Relaxed structures from a DFT study of an O vacancy holding one H in amorphous In-Ga-Zn oxide (In:Ga:Zn = 1:2:1)

They can include metastable forms and reference structures, such as a clean host or a free molecule. Learned potentials proposed many of the starting structures, and made any amorphous part.

A periodic cell (Ga36HIn18O98Zn18, charge -1), relaxed in r2SCAN:
171
Lattice="12.9293 0 0 0 12.9293 0 0 0 12.9293" pbc="T T T"
Zn 5.071 2.246 0.017
O 7.378 6.4 0.087
O 6.226 11.26 0.28
Zn 12.547 7.485 0.398
In 5.623 5.42 0.466
Ga 4.786 12.438 0.487
In 9.339 5.957 0.581
Ga 2.476 10.755 0.568
O 0.929 3.992 0.728
O 4.448 7.459 0.743
Ga 7.915 11.966 0.738
O 11.52 9.082 0.906
In 5.423 9.36 0.892
O 0.661 0.628 1.039
O 3.678 4.682 1.08
Ga 11.994 1.519 1.259
O 10.28 0.951 1.393
O 9.282 7.948 1.377
O 5.1 0.987 1.529
O 1.102 7.811 1.482
In 2.689 6.608 1.568
O 4.031 10.901 1.621
O 1.183 10.823 1.833
O 7.547 2.359 2.486
O 6.036 4.895 2.47
O 9.077 5.116 2.506
Ga 10.622 8.869 2.538
Ga 0.832 12.496 2.526
O 7.805 12.523 2.54
Ga 0.886 3.586 2.59
Zn 7.955 8.309 2.726
O 6.217 8.969 2.719
Zn 0.65 9.185 2.704
O 12.335 2.491 2.78
Zn 9.135 1.296 2.863
Ga 7.603 4.109 3.018
O 9.154 9.903 3
Ga 6.218 1.094 3.07
O 2.468 2.816 3.199
In 4.154 4.23 3.208
O 11.113 7.207 3.433
O 0.454 5.071 3.534
O 3.259 6.105 3.536
Zn 3.779 11.373 3.509
O 12.251 12.771 3.503
O 11.927 9.633 3.707
O 2.221 12.74 3.718
O 4.936 2.433 3.881
Ga 9.696 6.11 3.934
Ga 8.351 11.258 3.858
Ga 3.326 1.353 4.086
O 4.772 12.917 4.076
O 8.479 7.398 4.412
H 5.685 7.471 4.357
O 1.11 8.114 4.373
Ga 11.852 1.533 4.457
O 10.026 1.799 4.509
Ga 5.808 9.189 4.588
O 4.037 9.835 4.645
O 6.74 10.822 4.643
Ga 12.192 7.894 4.811
O 7.035 1.075 4.875
O 7.654 4.157 4.87
O 9.647 11.962 4.941
Zn 12.031 4.639 4.971
In 1.662 6.025 4.984
In 11.668 11.293 4.968
Zn 4.628 6.616 5.088
O 10.19 4.991 5.281
O 12.693 2.909 5.414
O 4.802 4.718 5.477
In 6.062 2.988 5.583
In 2.355 9.217 5.673
O 0.867 10.778 5.698
Zn 1.293 12.671 5.726
In 5.939 12.377 5.818
In 8.851 0.807 5.94
O 2.474 1.384 5.905
O 12.674 6.293 5.906
O 12.318 0.421 6.007
O 2.075 4.356 6.229
O 3.075 7.189 6.212
Ga 8.449 7.952 6.186
O 6.698 8.624 6.27
O 11.481 8.566 6.325
Ga 8.724 4.488 6.377
Ga 1.235 2.785 6.458
O 7.688 12.312 6.942
O 4.912 1.758 7.007
O 8.269 6.237 7.005
O 4.291 11.938 6.987
Zn 3.693 4.807 7.059
O 11.419 11.237 7.108
O 7.422 2.915 7.22
Ga 3.477 0.594 7.448
Ga 11.373 0.111 7.607
In 10.041 9.678 7.647
O 9.922 1.243 7.72
In 12.205 7.201 7.79
O 2.263 9.415 7.777
O 1.711 12.492 7.795
In 0.509 10.639 7.933
O 9.521 4.275 8.103
Ga 6.433 8.665 8.102
Zn 4.174 10.422 8.143
Ga 3.062 7.495 8.204
O 4.636 8.528 8.199
O 0.94 2.47 8.254
Ga 6.15 2.175 8.357
O 1.2 6.796 8.506
O 3.92 5.809 8.588
O 11.996 9.177 8.741
O 6.394 10.421 8.731
Ga 7.651 11.816 8.697
Ga 8.814 6.058 8.772
Ga 9.712 2.665 8.949
O 9.431 11.223 9.038
O 6.542 0.541 9.066
Ga 1.16 0.793 9.096
O 10.57 6.672 9.155
O 7.634 7.759 9.177
O 12.325 12.924 9.151
O 3.151 1.067 9.31
O 5.229 3.26 9.534
Zn 0.153 3.554 9.693
O 11.324 2.588 9.829
Zn 5.286 5.166 9.75
O 7.655 5.348 10.128
O 3.982 10.884 10.104
Zn 3.423 2.853 10.194
O 2.926 7.943 10.248
O 0.944 10.458 10.222
O 8.408 2.423 10.396
In 1.352 6.27 10.49
Ga 12.345 9.45 10.527
O 1.986 4.137 10.626
Ga 2.587 9.753 10.586
Zn 3.782 12.718 10.641
Ga 11.835 1.041 10.738
O 12.428 5.131 10.669
Zn 6.025 10.455 10.709
O 7.617 11.697 10.702
O 0.778 1.188 10.905
In 7.059 0.77 11.02
Ga 11.132 6.589 10.971
Ga 9.559 11.423 10.96
In 7.237 7.32 11.181
O 12.652 7.759 11.246
O 10.304 0.201 11.314
Ga 7.763 3.961 11.34
O 5.204 6.216 11.332
O 10.839 10.074 11.289
O 9.557 7.536 11.659
O 5.768 8.845 11.734
O 5.147 0.534 11.777
Ga 3.943 7.521 11.809
O 3.228 2.511 12.259
O 6.235 3.627 12.324
O 2.422 6.202 12.301
O 2.883 9.389 12.386
Zn 1.86 1.107 12.53
O 11.712 2.348 12.519
O 9.176 4.003 12.525
Zn 12.231 4.231 12.506
In 9.588 1.904 12.571
Ga 2.441 4.215 12.568
O 2.971 12.335 12.601
Ga 9.975 9.111 12.758
O 9 10.742 12.81
O 7.886 0.732 12.884
O 11.364 5.952 12.893

A periodic cell (Ga36HIn18O98Zn18, charge -1), relaxed in HSE06:
171
Lattice="12.9293 0 0 0 12.9293 0 0 0 12.9293" pbc="T T T"
Zn 5.071 2.246 0.007
O 7.389 6.376 0.069
O 6.239 11.261 0.292
Zn 12.544 7.489 0.389
In 5.633 5.416 0.457
Ga 4.808 12.442 0.489
In 9.338 5.951 0.59
Ga 2.497 10.762 0.573
O 0.932 4.007 0.74
O 4.451 7.471 0.734
Ga 7.929 11.969 0.729
O 11.512 9.075 0.916
In 5.441 9.363 0.896
O 0.654 0.605 1.038
O 3.686 4.698 1.067
Ga 12.004 1.52 1.25
O 10.292 0.968 1.383
O 9.279 7.936 1.374
O 5.118 0.986 1.529
O 1.094 7.774 1.494
In 2.706 6.618 1.55
O 4.052 10.9 1.618
O 1.212 10.817 1.845
O 7.539 2.359 2.509
O 6.027 4.882 2.456
O 9.057 5.127 2.513
Ga 10.614 8.854 2.542
Ga 0.832 12.486 2.528
O 7.837 12.511 2.533
Ga 0.883 3.591 2.6
Zn 7.956 8.288 2.74
O 6.217 8.955 2.719
Zn 0.636 9.173 2.689
Zn 9.127 1.283 2.844
O 12.359 2.465 2.781
Ga 7.593 4.111 3.024
O 9.148 9.882 2.998
Ga 6.202 1.118 3.088
O 2.473 2.829 3.197
In 4.151 4.234 3.199
O 3.234 6.094 3.518
O 11.1 7.205 3.451
Zn 3.786 11.382 3.506
O 12.262 12.75 3.515
O 0.43 5.054 3.558
O 11.919 9.625 3.706
O 2.224 12.752 3.712
Ga 8.355 11.242 3.845
O 4.927 2.442 3.89
Ga 9.688 6.102 3.947
O 4.771 0.002 4.082
Ga 3.317 1.362 4.091
O 8.483 7.393 4.431
H 5.683 7.485 4.369
O 1.1 8.112 4.376
Ga 11.852 1.517 4.454
O 10.026 1.752 4.498
Ga 5.805 9.198 4.588
O 6.736 10.829 4.629
O 4.032 9.842 4.652
Ga 12.187 7.893 4.816
O 7.029 1.081 4.897
O 7.634 4.158 4.872
O 9.648 11.919 4.947
Zn 12.018 4.63 5.01
In 1.641 6.026 4.972
In 11.674 11.277 4.97
Zn 4.598 6.618 5.066
O 10.165 4.967 5.279
O 12.678 2.891 5.425
O 4.783 4.72 5.456
In 6.047 3 5.592
In 2.348 9.212 5.66
O 0.867 10.772 5.696
Zn 1.287 12.668 5.728
In 5.945 12.373 5.809
In 8.863 0.759 5.918
O 2.468 1.388 5.905
O 12.665 6.295 5.918
O 12.314 0.412 6.002
O 2.045 4.363 6.223
O 3.05 7.188 6.197
Ga 8.45 7.953 6.201
O 6.709 8.64 6.27
O 11.505 8.573 6.334
Ga 8.695 4.49 6.386
Ga 1.226 2.785 6.457
O 7.679 12.31 6.941
O 4.885 1.802 7.028
Zn 3.67 4.82 7.032
O 8.28 6.24 7.019
O 4.314 11.963 6.996
O 11.425 11.237 7.107
O 7.361 3.003 7.241
Ga 3.479 0.606 7.446
Ga 11.373 0.112 7.597
In 10.049 9.682 7.642
O 9.913 1.238 7.7
In 12.208 7.213 7.794
O 2.259 9.416 7.753
O 1.708 12.487 7.789
In 0.512 10.629 7.919
O 9.52 4.262 8.097
Ga 6.427 8.668 8.1
Zn 4.174 10.433 8.144
Ga 3.053 7.509 8.193
O 4.629 8.537 8.168
O 0.951 2.471 8.255
Ga 6.129 2.205 8.369
O 1.191 6.822 8.526
O 3.897 5.822 8.563
O 11.996 9.186 8.74
O 6.397 10.42 8.735
Ga 7.651 11.816 8.694
Ga 8.832 6.044 8.777
Ga 9.713 2.658 8.944
O 9.424 11.211 9.037
O 12.322 0.012 9.136
O 6.575 0.579 9.062
Ga 1.158 0.789 9.086
O 10.586 6.661 9.154
O 7.604 7.747 9.179
O 3.145 1.051 9.311
O 5.204 3.269 9.557
Zn 0.147 3.561 9.688
O 11.326 2.584 9.819
Zn 5.217 5.17 9.757
O 3.983 10.879 10.107
Zn 3.402 2.832 10.207
O 7.725 5.358 10.162
O 0.95 10.446 10.205
O 2.941 7.951 10.251
O 8.423 2.429 10.406
In 1.354 6.273 10.493
Ga 12.348 9.455 10.521
O 1.986 4.144 10.637
Ga 2.589 9.753 10.592
Zn 3.797 12.711 10.645
Ga 11.841 1.04 10.725
O 12.439 5.142 10.674
Zn 6.043 10.443 10.708
O 7.624 11.708 10.693
O 0.779 1.163 10.898
In 7.076 0.773 11.015
Ga 11.134 6.6 10.972
Ga 9.57 11.426 10.953
In 7.251 7.31 11.177
O 12.651 7.766 11.245
O 10.317 0.202 11.307
O 5.214 6.223 11.33
O 10.857 10.09 11.296
Ga 7.783 3.964 11.358
O 9.564 7.558 11.652
O 5.169 0.534 11.774
Ga 3.952 7.522 11.806
O 5.797 8.843 11.752
O 3.218 2.51 12.27
O 6.243 3.631 12.325
O 2.43 6.207 12.29
O 2.871 9.397 12.388
Zn 1.855 1.091 12.53
O 11.724 2.351 12.517
Zn 12.233 4.24 12.511
In 9.607 1.9 12.562
O 9.179 3.983 12.556
Ga 2.439 4.219 12.573
O 2.994 12.338 12.611
Ga 9.98 9.114 12.754
O 9.005 10.743 12.797
O 7.911 0.728 12.867
O 11.347 5.956 12.883

A periodic cell (Ga36HIn18O98Zn18, charge +1), relaxed in r2SCAN:
171
Lattice="12.9293 0 0 0 12.9293 0 0 0 12.9293" pbc="T T T"
O 11.408 5.958 0.021
Zn 5.048 2.243 0.052
O 7.381 6.37 0.132
O 6.204 11.248 0.154
Ga 4.746 12.429 0.445
In 5.623 5.392 0.474
Zn 12.556 7.508 0.454
Ga 2.428 10.739 0.548
In 9.355 5.924 0.579
O 4.447 7.461 0.699
Ga 7.892 11.941 0.728
O 0.936 4.055 0.773
In 5.386 9.36 0.82
O 0.656 0.641 1.038
O 11.501 9.098 0.973
O 3.672 4.721 1.101
Ga 11.993 1.535 1.293
O 10.281 0.962 1.422
O 9.276 7.904 1.404
O 5.066 0.95 1.523
O 4.023 10.917 1.548
In 2.706 6.666 1.564
O 1.096 7.846 1.554
O 1.194 10.815 1.891
O 9.129 4.945 2.445
O 7.523 2.275 2.484
O 6.061 4.891 2.483
Ga 0.812 12.511 2.515
Ga 0.883 3.648 2.629
Ga 10.571 8.809 2.579
O 6.175 8.871 2.606
O 7.757 12.386 2.552
Zn 7.898 8.181 2.734
O 12.35 2.525 2.808
Zn 0.614 9.196 2.805
Zn 9.11 1.208 2.887
Ga 7.6 4.027 2.992
Ga 6.163 1.074 3.074
O 2.465 2.893 3.241
In 4.155 4.289 3.238
O 9.091 9.726 3.183
Zn 3.68 11.462 3.41
O 3.324 6.224 3.544
O 11.073 7.155 3.474
O 12.213 12.798 3.463
O 0.447 5.12 3.612
O 2.165 12.81 3.74
O 4.924 2.455 3.88
Ga 9.713 5.934 3.855
O 11.836 9.586 3.859
Ga 8.247 11.127 3.907
Ga 3.307 1.407 4.103
O 4.742 12.923 4.063
O 8.392 7.145 4.356
Ga 5.569 9.06 4.369
O 3.849 9.867 4.409
Ga 11.855 1.595 4.465
O 10.019 1.766 4.523
O 0.984 8.149 4.491
O 6.647 10.601 4.729
O 7.718 4.081 4.846
O 7.006 1.033 4.877
Zn 4.905 6.767 4.889
Ga 12.042 7.886 4.9
In 11.592 11.391 4.917
O 9.551 11.926 4.933
In 1.694 6.118 4.979
Zn 12.06 4.675 5.056
O 10.205 5.001 5.347
O 4.921 4.858 5.37
O 12.708 2.938 5.473
In 6.067 2.997 5.564
In 2.377 9.241 5.67
Zn 1.306 12.688 5.715
O 0.888 10.759 5.795
In 5.936 12.302 5.761
In 8.824 0.785 5.945
O 2.492 1.424 5.913
O 12.324 0.42 5.966
O 12.654 6.4 5.996
Ga 8.877 7.618 6.036
O 2.134 4.438 6.211
O 3.058 7.249 6.255
O 10.71 8.174 6.331
Ga 8.716 4.404 6.413
Ga 1.302 2.86 6.464
H 5.129 8.172 6.755
Zn 3.797 5.002 6.92
O 8.308 9.126 6.935
O 4.904 1.86 7.019
O 8.272 6.183 7.048
O 4.333 11.964 7.001
O 7.651 12.306 6.963
O 11.457 11.248 7.064
O 7.43 2.953 7.213
Ga 3.523 0.636 7.438
Ga 11.421 0.149 7.589
O 9.925 1.216 7.726
O 5.208 8.538 7.654
O 2.529 9.416 7.831
In 10.149 9.825 7.776
O 1.758 12.538 7.776
In 12.101 7.055 7.882
In 0.656 10.693 7.96
O 9.552 4.249 8.14
Ga 2.921 7.478 8.196
Ga 6.974 8.855 8.18
Zn 4.382 10.434 8.165
O 0.968 2.515 8.251
Ga 6.146 2.231 8.363
O 3.99 5.939 8.514
O 1.138 6.813 8.571
O 12.051 9.116 8.604
Ga 7.627 11.925 8.743
Ga 8.814 5.991 8.832
O 6.414 10.465 8.863
Ga 9.741 2.633 8.978
O 6.537 0.603 9.091
Ga 1.197 0.842 9.078
O 9.401 11.226 9.074
O 12.376 12.903 9.124
O 10.554 6.641 9.23
O 3.175 1.097 9.304
O 7.83 7.745 9.323
O 5.247 3.295 9.568
Zn 0.171 3.533 9.733
Zn 5.284 5.2 9.709
O 11.358 2.548 9.83
O 7.616 5.313 10.135
O 0.95 10.396 10.132
O 4.024 10.88 10.092
Zn 3.447 2.865 10.225
O 3.057 7.976 10.152
O 8.436 2.407 10.419
In 1.327 6.25 10.536
Ga 12.345 9.4 10.457
Ga 2.627 9.758 10.55
Zn 3.771 12.716 10.609
Ga 11.871 1.014 10.745
O 2.002 4.154 10.652
O 12.419 5.112 10.698
O 7.672 11.799 10.73
O 0.8 1.208 10.889
Zn 6.103 10.552 10.886
Ga 11.143 6.557 11.048
Ga 9.578 11.432 11.009
In 7.032 0.845 11.064
In 7.238 7.284 11.242
O 12.657 7.756 11.248
O 10.837 10.02 11.23
O 10.361 0.176 11.348
O 5.216 6.182 11.334
Ga 7.765 3.942 11.353
O 9.584 7.495 11.719
O 5.775 8.826 11.691
O 5.115 0.544 11.767
Ga 3.959 7.491 11.772
O 3.22 2.525 12.287
O 2.43 6.246 12.293
O 6.262 3.582 12.365
O 2.817 9.373 12.35
Zn 1.86 1.108 12.53
O 11.73 2.348 12.544
O 9.214 4.007 12.489
In 9.609 1.895 12.587
Ga 2.444 4.229 12.602
Zn 12.235 4.221 12.553
O 2.923 12.314 12.553
Ga 9.989 9.082 12.773
O 9.003 10.707 12.812
O 7.903 0.718 12.912

A periodic cell (Ga36HIn18O98Zn18, charge +1), relaxed in HSE06:
171
Lattice="12.9293 0 0 0 12.9293 0 0 0 12.9293" pbc="T T T"
Zn 5.043 2.24 0.039
O 11.391 5.964 0.019
O 7.387 6.339 0.111
O 6.219 11.251 0.163
Zn 12.553 7.513 0.45
Ga 4.768 12.433 0.445
In 5.627 5.383 0.463
Ga 2.446 10.751 0.548
In 9.351 5.923 0.587
O 4.439 7.477 0.686
Ga 7.911 11.943 0.719
O 0.94 4.068 0.789
In 5.398 9.362 0.816
O 0.649 0.622 1.037
O 11.489 9.091 0.981
O 3.677 4.735 1.088
Ga 12.002 1.538 1.287
O 10.293 0.981 1.415
O 9.267 7.898 1.403
O 5.081 0.951 1.521
O 4.041 10.918 1.541
In 2.717 6.673 1.553
O 1.09 7.813 1.565
O 1.218 10.813 1.896
O 7.512 2.277 2.502
O 6.049 4.878 2.468
O 9.106 4.963 2.453
O 7.806 12.37 2.541
Ga 0.809 12.502 2.515
Ga 0.88 3.653 2.643
Ga 10.563 8.797 2.582
O 6.173 8.872 2.598
O 12.373 2.501 2.813
Zn 7.896 8.172 2.751
Zn 0.609 9.186 2.794
Zn 9.097 1.19 2.868
Ga 7.59 4.029 2.998
Ga 6.138 1.11 3.091
O 2.47 2.906 3.243
In 4.152 4.295 3.233
O 9.092 9.708 3.194
Zn 3.68 11.475 3.404
O 3.299 6.21 3.529
O 11.059 7.153 3.487
O 12.218 12.775 3.47
O 0.428 5.106 3.636
O 2.16 12.821 3.736
O 4.912 2.468 3.894
Ga 9.701 5.934 3.866
O 11.833 9.58 3.859
Ga 8.252 11.118 3.897
O 4.735 0.012 4.068
Ga 3.294 1.417 4.112
O 8.392 7.146 4.379
Ga 5.559 9.079 4.356
O 3.842 9.882 4.416
Ga 11.851 1.582 4.462
O 10.017 1.725 4.513
O 0.975 8.145 4.496
O 6.643 10.616 4.716
O 7.701 4.083 4.849
O 7.001 1.037 4.887
Zn 4.9 6.764 4.881
Ga 12.038 7.883 4.902
In 11.588 11.38 4.911
O 9.552 11.893 4.945
In 1.678 6.118 4.971
Zn 12.05 4.667 5.092
O 10.187 4.987 5.344
O 4.905 4.855 5.362
O 12.694 2.922 5.486
In 6.056 3.008 5.574
In 2.377 9.228 5.66
Zn 1.302 12.679 5.714
O 0.898 10.743 5.804
In 5.938 12.307 5.754
In 8.83 0.75 5.926
O 2.487 1.427 5.916
O 12.323 0.409 5.956
O 12.643 6.407 6.011
Ga 8.891 7.622 6.051
O 2.105 4.444 6.21
O 3.03 7.244 6.251
O 10.717 8.18 6.335
Ga 8.694 4.412 6.42
Ga 1.293 2.859 6.466
H 5.153 8.205 6.736
Zn 3.769 5.018 6.905
O 4.898 1.864 7.025
O 8.332 9.123 6.959
O 4.352 11.975 7.006
O 7.642 12.312 6.962
O 8.287 6.19 7.059
O 11.464 11.248 7.053
O 7.38 3.019 7.227
Ga 3.525 0.636 7.435
Ga 11.422 0.149 7.573
O 5.235 8.571 7.629
O 9.921 1.213 7.705
O 2.53 9.404 7.816
In 10.161 9.841 7.77
O 1.756 12.532 7.77
In 12.097 7.067 7.888
In 0.674 10.681 7.949
O 9.542 4.237 8.137
Ga 2.896 7.479 8.194
Ga 6.989 8.86 8.19
Zn 4.393 10.436 8.165
O 0.975 2.515 8.254
Ga 6.129 2.248 8.37
O 3.986 5.964 8.494
O 1.122 6.822 8.595
O 12.047 9.121 8.599
Ga 7.635 11.933 8.74
Ga 8.82 5.98 8.841
O 6.434 10.468 8.878
Ga 9.738 2.626 8.971
O 6.575 0.633 9.094
Ga 1.196 0.839 9.066
O 9.405 11.226 9.07
O 12.373 12.916 9.105
O 10.563 6.625 9.23
O 3.171 1.081 9.301
O 7.811 7.728 9.329
O 5.216 3.307 9.564
Zn 0.163 3.531 9.737
Zn 5.252 5.208 9.706
O 11.354 2.54 9.822
O 0.953 10.383 10.108
O 4.022 10.875 10.087
Zn 3.427 2.853 10.228
O 7.645 5.31 10.155
O 3.059 7.982 10.157
O 8.452 2.41 10.431
Ga 12.347 9.4 10.448
In 1.313 6.243 10.546
Ga 2.63 9.759 10.55
Zn 3.791 12.71 10.611
Ga 11.875 1.005 10.723
O 1.993 4.158 10.666
O 12.417 5.116 10.709
O 7.692 11.81 10.725
O 0.798 1.187 10.879
Zn 6.14 10.544 10.892
Ga 9.593 11.435 11.004
In 7.055 0.845 11.065
Ga 11.14 6.563 11.052
In 7.237 7.273 11.241
O 12.651 7.759 11.245
O 10.851 10.027 11.231
O 10.38 0.174 11.348
O 5.217 6.19 11.333
Ga 7.779 3.943 11.371
O 9.587 7.506 11.718
O 5.813 8.83 11.71
O 5.14 0.543 11.764
Ga 3.947 7.48 11.769
O 3.208 2.524 12.292
O 2.426 6.249 12.284
O 2.799 9.387 12.348
O 6.262 3.584 12.36
Zn 1.852 1.094 12.527
O 11.739 2.357 12.547
O 9.213 3.993 12.517
In 9.63 1.895 12.581
Ga 2.439 4.227 12.608
Zn 12.234 4.232 12.568
O 2.946 12.321 12.559
Ga 9.991 9.083 12.769
O 9.013 10.707 12.8
O 7.932 0.715 12.9

A periodic cell (Ga36HIn18O98Zn18, charge +1), relaxed in r2SCAN:
171
Lattice="12.9293 0 0 0 12.9293 0 0 0 12.9293" pbc="T T T"
Zn 5.071 2.222 0.076
O 7.324 6.465 0.12
In 5.612 5.417 0.518
In 9.288 5.931 0.5
Zn 12.578 7.527 0.465
Ga 2.407 10.716 0.498
O 6.266 11.197 0.5
Ga 4.779 12.377 0.56
O 0.934 4.072 0.772
O 4.437 7.486 0.793
O 11.496 9.118 0.842
Ga 7.975 11.918 0.794
In 5.426 9.318 1.038
O 0.671 0.786 1.085
O 3.682 4.736 1.133
Ga 11.982 1.627 1.298
O 10.276 1.042 1.429
O 9.304 7.907 1.378
O 5.069 0.964 1.567
In 2.668 6.651 1.648
O 1.094 7.896 1.59
O 3.961 10.844 1.594
O 1.005 10.897 1.632
O 9.125 4.971 2.396
O 7.516 2.303 2.517
O 6.087 4.893 2.522
Ga 10.714 8.87 2.511
Ga 0.783 12.523 2.465
Ga 0.927 3.641 2.63
O 7.997 12.434 2.584
Zn 7.958 8.285 2.7
O 12.331 2.585 2.841
Zn 9.117 1.242 2.919
O 6.11 8.649 2.919
Zn 0.895 9.306 2.886
Ga 7.627 4.053 3.027
Ga 6.119 1.151 3.113
O 9.218 9.803 3.054
O 2.506 2.908 3.256
In 4.222 4.367 3.375
O 11.194 7.199 3.38
Zn 3.572 11.299 3.523
O 12.199 12.81 3.461
O 0.551 5.118 3.626
O 3.278 6.193 3.577
H 2.386 9.986 3.585
Ga 9.796 6.037 3.705
O 2.11 12.809 3.744
O 11.978 9.609 3.813
Ga 8.529 11.217 3.914
O 4.918 2.464 3.979
O 4.679 12.873 4.004
Ga 3.281 1.387 4.068
O 8.51 7.236 4.303
Ga 11.828 1.578 4.47
O 9.987 1.751 4.58
O 1.06 8.082 4.587
Ga 5.874 9.212 4.667
O 6.963 10.683 4.713
O 6.955 0.993 4.877
O 7.764 4.042 4.905
Ga 12.155 7.863 4.859
Zn 12.129 4.686 4.966
In 11.735 11.368 4.957
In 1.796 6.075 5.078
O 4.34 10.156 5.068
O 9.706 11.913 5.113
O 10.287 5.072 5.18
O 12.635 2.939 5.507
In 6.136 2.94 5.648
O 4.951 4.745 5.572
In 2.501 9.288 5.581
In 5.878 12.2 5.653
Zn 1.361 12.701 5.733
O 0.971 10.766 5.844
O 2.471 1.461 5.926
O 12.385 0.425 5.975
In 8.757 0.792 6.027
O 12.701 6.329 6.009
Ga 9.053 7.688 5.966
Zn 5 6.536 6.206
O 6.065 8.131 6.216
Ga 8.901 4.514 6.279
O 3.122 7.336 6.286
O 10.866 8.202 6.271
O 2.117 4.416 6.385
Ga 1.214 2.848 6.487
O 8.524 9.17 6.923
O 8.417 6.243 6.953
O 7.54 12.287 6.956
O 11.588 11.257 7.144
O 4.401 12.28 7.077
Zn 3.836 4.269 7.171
O 4.636 2.35 7.259
O 7.436 2.593 7.271
Ga 3.462 0.834 7.516
Ga 11.473 0.173 7.589
O 9.949 1.181 7.724
Ga 6.953 8.718 7.779
O 2.673 9.448 7.845
In 10.243 9.874 7.83
O 1.774 12.571 7.847
In 12.116 7.028 7.852
In 0.71 10.691 7.961
O 9.458 4.217 8.05
Zn 4.234 10.68 8.089
O 4.288 5.982 8.203
Ga 2.903 7.414 8.179
O 0.933 2.502 8.289
Ga 6.116 2.197 8.491
O 6.188 10.225 8.54
O 1.169 6.778 8.588
O 12.096 9.065 8.603
Ga 7.455 11.776 8.674
Ga 8.763 6 8.779
Ga 9.639 2.6 8.925
O 9.299 11.242 9.047
O 6.301 0.483 9.121
O 7.562 7.653 9.145
O 12.349 0.019 9.175
Ga 1.174 0.845 9.165
O 10.524 6.613 9.193
O 3.144 1.145 9.415
O 5.32 3.34 9.717
Zn 0.104 3.535 9.718
Zn 5.32 5.274 9.685
O 11.246 2.591 9.826
O 7.59 5.309 10.108
O 3.121 7.926 10.097
O 0.971 10.377 10.106
O 4.017 10.913 10.079
O 8.284 2.36 10.321
Zn 3.496 2.892 10.328
Ga 12.359 9.391 10.451
Ga 2.652 9.711 10.468
In 1.327 6.263 10.587
O 7.452 11.567 10.625
Ga 11.79 1.063 10.748
O 2.072 4.216 10.686
O 12.427 5.111 10.681
Zn 5.911 10.363 10.682
Zn 3.785 12.745 10.695
O 0.731 1.276 10.942
In 7.027 0.674 11.036
Ga 11.118 6.555 11.015
Ga 9.528 11.408 10.951
O 10.799 9.996 11.12
In 7.161 7.3 11.176
O 12.644 7.743 11.233
O 10.26 0.19 11.3
Ga 7.658 3.887 11.293
O 5.159 6.207 11.338
O 9.518 7.498 11.638
O 5.717 8.829 11.781
O 5.157 0.474 11.874
Ga 3.942 7.556 11.86
O 3.231 2.524 12.329
O 2.812 9.346 12.276
O 6.244 3.61 12.436
O 9.135 4.003 12.408
O 2.413 6.312 12.351
Zn 1.857 1.116 12.546
O 11.672 2.392 12.53
In 9.557 1.917 12.6
Ga 2.477 4.253 12.641
Zn 12.236 4.25 12.555
O 2.947 12.317 12.585
Ga 9.959 9.067 12.712
O 9.004 10.713 12.732
O 7.915 0.644 12.866
O 11.367 5.982 12.91
